Relaxed structures: F-43m CdTe(110) on P21/c Ag2SiS3(001)

3 cells of CdTe(110) on 2 of Ag2SiS3(001), with [001] along [100]; the film is strained by +0.9% and −4.5% in the plane and +1.4% along its normal. The learned potential PET-MAD placed the film on the substrate, for up to three pairs of terminations. DFT then relaxed up to 6 Å on each side of the interface, with the rest of the substrate held and the rest of the film rigid, and the same atoms of each slab alone.

The interface (32 Ag, 30 Cd, 48 S, 16 Si and 30 Te atoms), relaxed in r2SCAN+rVV10:
156
Lattice="6.5875 0 0 0 13.223 0 0 0 57.6" pbc="T T F"
S 6.018 1.668 6.639
Ag 1.052 6.537 6.563
S 6.018 8.28 6.639
Ag 1.052 13.148 6.563
S 2.569 4.672 6.783
S 2.569 11.283 6.783
Ag 0.326 3.821 7.57
Ag 0.326 10.433 7.57
S 3.085 1.165 8.345
S 3.085 7.777 8.345
Si 5.247 1.034 8.48
Si 3.2 5.605 8.55
Si 5.247 7.645 8.48
Si 3.2 12.217 8.55
S 5.347 5.491 8.792
S 5.347 12.102 8.792
Ag 1.731 2.574 9.935
Ag 1.731 9.185 9.935
S 5.893 2.005 10.229
S 5.893 8.616 10.229
S 2.252 4.991 10.323
S 2.252 11.602 10.323
Ag 4.195 3.529 11.422
Ag 4.195 10.14 11.422
Ag 0.806 0.223 11.453
Ag 0.806 6.835 11.453
S 2.739 1.676 12.549
S 2.739 8.288 12.549
S 5.68 5.317 12.601
S 5.68 11.929 12.601
Ag 3.27 5.88 13.081
Ag 3.27 12.492 13.081
S 6.185 2.176 14.041
S 6.185 8.787 14.041
Si 1.756 2.28 14.301
Si 6.295 4.332 14.338
Si 1.756 8.891 14.301
Si 6.295 10.943 14.338
S 1.866 4.436 14.597
S 1.866 11.047 14.597
Ag 4.781 0.731 15.558
Ag 4.781 7.343 15.558
S 2.371 1.294 16.038
S 2.371 7.906 16.038
S 5.312 4.935 16.09
S 5.312 11.547 16.09
Ag 3.855 3.083 17.217
Ag 0.658 6.388 17.186
Ag 3.855 9.694 17.217
Ag 0.658 13 17.186
S 5.789 1.629 18.313
S 5.789 8.241 18.313
S 2.142 4.6 18.365
S 2.142 11.212 18.365
Ag 6.32 4.037 18.845
Ag 6.32 10.649 18.845
S 2.647 1.13 19.805
S 2.647 7.742 19.805
Si 4.806 1.026 20.065
Si 2.757 5.585 20.102
Si 4.806 7.638 20.065
Si 2.757 12.197 20.102
S 4.916 5.482 20.362
S 4.916 12.093 20.362
Ag 1.243 2.574 21.322
Ag 1.243 9.186 21.322
S 5.421 2.011 21.802
S 5.421 8.623 21.802
S 1.774 4.982 21.854
S 1.774 11.594 21.854
Ag 0.318 0.223 22.981
Ag 3.708 3.529 22.95
Ag 0.318 6.835 22.981
Ag 3.708 10.14 22.95
S 5.309 11.765 23.846
S 5.432 4.993 24.042
S 2.179 8.41 24.228
S 2.237 1.798 24.321
Ag 3.602 6.503 24.56
Ag 2.952 12.64 24.638
S 5.693 1.863 25.697
Si 5.645 10.972 25.736
S 5.739 8.751 25.776
Si 5.518 4.026 25.912
Si 1.28 9.081 26.03
Si 1.212 2.221 26.106
S 1.144 11.229 26.247
S 0.953 4.346 26.635
S 4.183 11.761 26.987
S 3.973 4.661 27.126
Ag 4.586 7.126 27.394
S 2.156 8.12 27.713
S 2.088 1.285 27.806
Ag 4.747 0.818 27.863
Ag 3.929 9.702 28.48
Ag 3.354 3.199 29.135
Cd 0.619 4.212 29.32
Cd 0.811 13.047 29.527
Te 5.855 6.551 29.813
Te 6.048 10.674 29.939
Te 5.735 1.999 30.126
Cd 1.177 8.526 30.127
Te 2.424 4.178 31.834
Te 2.463 12.922 31.976
Cd 4.366 6.174 32.119
Cd 4.379 10.907 32.141
Te 2.846 8.539 32.296
Cd 4.04 1.945 32.383
Te 5.926 1.897 34.452
Cd 1.065 4.101 34.452
Te 5.926 6.305 34.452
Cd 1.065 8.509 34.452
Te 5.926 10.713 34.452
Cd 1.065 12.917 34.452
Cd 4.359 1.897 36.791
Te 2.632 4.101 36.791
Cd 4.359 6.305 36.791
Te 2.632 8.509 36.791
Cd 4.359 10.713 36.791
Te 2.632 12.916 36.791
Te 5.926 1.897 39.13
Cd 1.065 4.101 39.13
Te 5.926 6.305 39.13
Cd 1.065 8.509 39.13
Te 5.926 10.713 39.13
Cd 1.065 12.917 39.13
Cd 4.359 1.897 41.469
Te 2.632 4.101 41.468
Cd 4.359 6.305 41.469
Te 2.632 8.509 41.468
Cd 4.359 10.713 41.469
Te 2.632 12.916 41.468
Te 5.926 1.897 43.807
Cd 1.065 4.101 43.808
Te 5.926 6.305 43.807
Cd 1.065 8.509 43.808
Te 5.926 10.713 43.807
Cd 1.065 12.917 43.808
Cd 4.359 1.897 46.147
Te 2.632 4.101 46.146
Cd 4.359 6.305 46.147
Te 2.632 8.509 46.146
Cd 4.359 10.713 46.147
Te 2.632 12.916 46.146
Te 5.995 1.913 48.421
Te 5.995 6.321 48.421
Te 5.995 10.728 48.421
Cd 1.157 4.118 48.584
Cd 1.157 8.526 48.584
Cd 1.157 12.933 48.584
Cd 3.885 1.912 50.186
Cd 3.885 6.32 50.186
Cd 3.885 10.727 50.186
Te 2.478 4.115 51.046
Te 2.478 8.523 51.046
Te 2.478 12.931 51.046

The strained slab of F-43m CdTe(110) alone (30 Cd and 30 Te atoms), relaxed in r2SCAN+rVV10:
60
Lattice="6.5875 0 0 0 13.223 0 0 0 34.56" pbc="T T F"
Te 5.772 1.911 6.534
Te 5.772 6.318 6.534
Te 5.772 10.726 6.534
Cd 0.594 4.116 7.388
Cd 0.594 8.523 7.388
Cd 0.594 12.931 7.388
Cd 4.452 1.906 8.995
Cd 4.452 6.314 8.995
Cd 4.452 10.722 8.995
Te 2.7 4.109 9.159
Te 2.7 8.517 9.158
Te 2.7 12.925 9.159
Te 5.924 1.893 11.432
Cd 1.063 4.097 11.433
Te 5.924 6.3 11.432
Cd 1.063 8.504 11.433
Te 5.924 10.708 11.432
Cd 1.063 12.912 11.433
Cd 4.357 1.893 13.772
Te 2.631 4.096 13.771
Cd 4.357 6.3 13.772
Te 2.631 8.504 13.771
Cd 4.357 10.708 13.772
Te 2.631 12.912 13.771
Te 5.924 1.893 16.11
Cd 1.063 4.097 16.111
Te 5.924 6.3 16.11
Cd 1.063 8.504 16.111
Te 5.924 10.708 16.11
Cd 1.063 12.912 16.111
Cd 4.357 1.893 18.45
Te 2.631 4.096 18.449
Cd 4.357 6.3 18.45
Te 2.631 8.504 18.449
Cd 4.357 10.708 18.45
Te 2.631 12.912 18.449
Te 5.924 1.893 20.788
Cd 1.063 4.097 20.788
Te 5.924 6.3 20.788
Cd 1.063 8.504 20.788
Te 5.924 10.708 20.788
Cd 1.063 12.912 20.788
Cd 4.357 1.893 23.127
Te 2.631 4.096 23.127
Cd 4.357 6.3 23.127
Te 2.631 8.504 23.127
Cd 4.357 10.708 23.127
Te 2.631 12.912 23.127
Te 5.994 1.908 25.402
Te 5.994 6.316 25.402
Te 5.994 10.724 25.402
Cd 1.155 4.113 25.564
Cd 1.155 8.521 25.564
Cd 1.155 12.929 25.564
Cd 3.883 1.907 27.167
Cd 3.883 6.315 27.167
Cd 3.883 10.723 27.167
Te 2.477 4.111 28.026
Te 2.477 8.518 28.026
Te 2.477 12.926 28.026

The interface (32 Ag, 30 Cd, 48 S, 16 Si and 30 Te atoms), relaxed in r2SCAN+rVV10:
156
Lattice="6.5875 0 0 0 13.223 0 0 0 60.48" pbc="T T F"
Ag 4.303 3.221 7.428
Ag 4.303 9.833 7.428
S 6.163 1.689 7.588
S 2.569 4.848 7.562
S 6.163 8.301 7.588
S 2.569 11.46 7.562
Ag 0.416 3.919 8.43
Ag 0.416 10.531 8.43
S 3.099 1.187 9.22
S 3.099 7.799 9.22
Si 5.276 1.073 9.386
Si 3.235 5.642 9.382
Si 5.276 7.685 9.386
Si 3.235 12.254 9.382
S 5.388 5.536 9.656
S 5.388 12.147 9.656
Ag 1.721 2.577 10.803
Ag 1.721 9.189 10.803
S 2.267 4.996 11.137
S 2.267 11.608 11.137
S 5.896 2.011 11.158
S 5.896 8.623 11.158
Ag 0.806 0.223 12.326
Ag 4.195 3.529 12.295
Ag 0.806 6.835 12.326
Ag 4.195 10.14 12.295
S 2.739 1.676 13.423
S 2.739 8.288 13.423
S 5.68 5.317 13.474
S 5.68 11.929 13.474
Ag 3.27 5.88 13.954
Ag 3.27 12.492 13.954
S 6.185 2.176 14.915
S 6.185 8.787 14.915
Si 1.756 2.28 15.174
Si 6.295 4.332 15.212
Si 1.756 8.891 15.174
Si 6.295 10.943 15.212
S 1.866 4.436 15.471
S 1.866 11.047 15.471
Ag 4.781 0.731 16.431
Ag 4.781 7.343 16.431
S 2.371 1.294 16.911
S 2.371 7.906 16.911
S 5.312 4.935 16.963
S 5.312 11.547 16.963
Ag 3.855 3.083 18.091
Ag 0.658 6.388 18.06
Ag 3.855 9.694 18.091
Ag 0.658 13 18.06
S 5.789 1.629 19.187
S 2.142 4.6 19.239
S 5.789 8.241 19.187
S 2.142 11.212 19.239
Ag 6.32 4.037 19.719
Ag 6.32 10.649 19.719
S 2.647 1.13 20.679
S 2.647 7.742 20.679
Si 4.806 1.026 20.938
Si 4.806 7.638 20.938
Si 2.757 5.585 20.976
Si 2.757 12.197 20.976
S 4.916 5.482 21.235
S 4.916 12.093 21.235
Ag 1.243 2.574 22.196
Ag 1.243 9.186 22.196
S 5.421 2.011 22.676
S 1.774 4.982 22.727
S 5.421 8.623 22.676
S 1.774 11.594 22.727
Ag 3.708 3.529 23.824
Ag 3.708 10.14 23.824
Ag 0.318 0.223 23.855
Ag 0.318 6.835 23.855
S 2.295 1.657 24.918
S 5.188 5.322 24.974
S 2.229 8.325 24.968
S 5.218 11.916 25.061
Ag 2.778 5.907 25.356
Ag 2.768 12.446 25.425
S 5.774 2.175 26.406
S 5.722 8.823 26.548
Si 1.343 2.319 26.674
Si 5.803 4.331 26.717
Si 1.296 8.896 26.768
Si 5.843 10.984 26.84
S 1.393 4.484 26.899
S 1.432 11.058 27.049
Ag 4.244 0.606 27.691
Ag 4.225 7.159 27.743
S 2.053 1.491 28.45
S 4.824 4.838 28.492
S 1.976 7.936 28.496
S 4.939 11.595 28.631
Ag 0.214 6.301 28.962
Ag 0.2 13.182 29.019
Te 0.744 9.686 31.499
Te 0.908 5.324 31.596
Te 0.713 0.834 31.728
Cd 2.278 3.028 32.219
Cd 2.295 7.592 32.338
Cd 2.196 11.828 32.375
Cd 6.062 5.298 34.01
Cd 6.106 9.703 33.998
Cd 5.928 0.877 34.147
Te 4.261 3.122 34.144
Te 4.325 7.513 34.189
Te 4.266 11.849 34.178
Te 0.933 0.881 36.46
Cd 2.659 3.085 36.461
Te 0.933 5.289 36.46
Cd 2.659 7.493 36.461
Te 0.933 9.697 36.46
Cd 2.659 11.901 36.461
Cd 5.953 0.881 38.8
Te 4.227 3.085 38.799
Cd 5.953 5.289 38.8
Te 4.227 7.493 38.799
Cd 5.953 9.697 38.8
Te 4.227 11.9 38.799
Te 0.933 0.881 41.138
Cd 2.659 3.085 41.139
Te 0.933 5.289 41.138
Cd 2.659 7.493 41.139
Te 0.933 9.697 41.138
Cd 2.659 11.901 41.139
Cd 5.953 0.881 43.477
Te 4.227 3.085 43.477
Cd 5.953 5.289 43.477
Te 4.227 7.493 43.477
Cd 5.953 9.697 43.477
Te 4.227 11.9 43.477
Te 0.933 0.881 45.816
Cd 2.659 3.085 45.816
Te 0.933 5.289 45.816
Cd 2.659 7.493 45.816
Te 0.933 9.697 45.816
Cd 2.659 11.901 45.816
Cd 5.953 0.881 48.155
Te 4.227 3.085 48.155
Cd 5.953 5.289 48.155
Te 4.227 7.493 48.155
Cd 5.953 9.697 48.155
Te 4.227 11.9 48.155
Te 1.002 0.897 50.429
Te 1.002 5.305 50.429
Te 1.002 9.712 50.429
Cd 2.752 3.102 50.592
Cd 2.752 7.51 50.592
Cd 2.752 11.917 50.592
Cd 5.479 0.896 52.195
Cd 5.479 5.304 52.195
Cd 5.479 9.711 52.195
Te 4.072 3.099 53.054
Te 4.072 7.507 53.054
Te 4.072 11.915 53.054
